Relaxed crystal structures

UAsN (P4/nmm), relaxed in r2SCAN:
{"group": "P4/nmm", "origin": 2, "cell": {"a": 3.942, "c": 7.138}, "sites": [["U", "2c", 0.25, 0.25, 0.342], ["As", "2a", 0.75, 0.25, 0], ["N", "2b", 0.75, 0.25, 0.5]]}

U4As3S5 (P-42m), relaxed in r2SCAN:
{"group": "P-42m", "cell": {"a": 5.541, "c": 8.309}, "sites": [["U", "4n", 0.2488, 0.2488, 0.2793], ["S", "4n", 0.2501, 0.2501, 0.6305], ["S", "1a", 0, 0, 0], ["As", "1d", 0.5, 0.5, 0], ["As", "2e", 0.5, 0, 0]]}
